Relaxed structures: CaZrO3/LaAl0.5Sc0.5O3 on SrTiO3(001)

Each layer is strained to the substrate's lattice, and an alloy is one ordered cell. In a superlattice, the layers' middles were held while the interfaces relaxed.

A superlattice of the two layers (Al6Ca11La13O72Sc7Zr11), relaxed in r2SCAN:
120
Lattice="5.524 0 0 0 5.524 0 0.1397 0 48.0564" pbc="T T T"
Sc 2.746 2.734 0.107
Zr 0.004 5.487 0.15
O 3.8 1.007 0.41
O 4.488 3.759 0.416
O 0.578 0.219 2.11
Ca 5.463 2.509 2.077
O 2.183 2.978 2.1
Ca 2.821 5.245 2.061
O 3.818 1.06 3.63
O 4.46 3.831 3.635
Zr 5.51 0.004 4.142
Zr 2.753 2.764 4.095
O 1.061 1.689 4.592
O 1.684 4.451 4.594
Ca 2.688 0.276 6.139
O 3.341 2.547 6.14
Ca 0.061 3.03 6.143
O 4.933 5.31 6.146
O 1.058 1.7 7.7
O 1.704 4.462 7.7
Zr 5.524 0 8.164
Zr 2.762 2.762 8.164
O 3.82 1.062 8.628
O 4.466 3.824 8.628
O 0.568 0.21 10.205
Ca 5.463 2.498 10.205
O 2.194 2.972 10.205
Ca 2.823 5.26 10.205
O 3.82 1.062 11.782
O 4.466 3.824 11.782
Zr 5.524 0 12.246
Zr 2.762 2.762 12.246
O 1.058 1.7 12.71
O 1.704 4.462 12.71
Ca 2.701 0.264 14.287
O 3.33 2.552 14.287
Ca 0.061 3.026 14.287
O 4.956 5.314 14.287
O 1.063 1.697 15.846
O 1.701 4.463 15.861
Zr 5.525 0.006 16.325
Zr 2.761 2.763 16.316
O 3.827 1.073 16.806
O 4.461 3.833 16.789
O 2.175 2.965 18.347
O 0.574 0.237 18.364
Ca 5.448 2.507 18.364
Ca 2.83 5.254 18.382
O 4.439 3.871 19.909
O 3.827 1.074 19.981
Zr 2.739 2.755 20.37
Zr 5.542 5.522 20.399
O 1.792 4.555 20.741
O 1.02 1.76 20.892
O 3.258 2.669 22.399
O 5.124 5.351 22.474
La 2.743 0.151 22.6
Ca 5.542 2.935 22.675
O 1.173 1.475 24.126
O 1.486 4.349 24.165
Sc 2.769 2.763 24.439
Al 5.542 5.516 24.432
O 4.064 1.151 24.723
O 4.364 4.047 24.75
O 0.419 0.066 26.325
La 5.515 2.631 26.384
La 2.821 5.392 26.427
O 2.394 2.808 26.485
O 3.966 1.276 28.072
O 4.266 3.93 28.065
Al 2.8 2.756 28.371
Sc 5.56 5.521 28.369
O 1.336 1.581 28.676
O 1.635 4.24 28.669
La 2.773 0.122 30.33
O 3.206 2.701 30.255
La 5.604 2.883 30.337
O 5.169 5.459 30.416
O 1.219 1.481 31.993
O 1.518 4.348 31.995
Al 5.578 0 32.299
Sc 2.816 2.762 32.299
O 4.113 1.176 32.604
O 4.412 4.043 32.605
O 0.464 0.061 34.188
La 5.552 2.639 34.262
O 2.427 2.823 34.35
La 2.862 5.401 34.276
O 4.003 1.281 35.933
O 4.301 3.938 35.934
Sc 5.599 0 36.239
Al 2.837 2.762 36.239
O 1.373 1.586 36.543
O 1.671 4.243 36.544
O 3.248 2.701 38.127
La 2.812 0.123 38.201
La 0.122 2.885 38.215
O 5.21 5.463 38.289
O 1.271 1.477 39.86
O 1.555 4.342 39.861
Al 5.621 0.002 40.158
Sc 2.861 2.765 40.165
O 4.166 1.186 40.464
O 4.448 4.053 40.465
O 0.511 0.058 42.029
La 5.604 2.649 42.105
La 2.908 5.409 42.123
O 2.47 2.828 42.202
O 4.074 1.307 43.76
O 4.334 3.959 43.762
Sc 5.647 0.004 44.052
Al 2.892 2.773 44.09
O 1.434 1.578 44.369
O 1.708 4.239 44.379
La 2.854 0.178 46.012
O 3.332 2.67 45.994
La 0.164 2.904 46.008
O 5.215 5.431 46.095
O 1.251 1.614 47.635
O 1.792 4.385 47.649
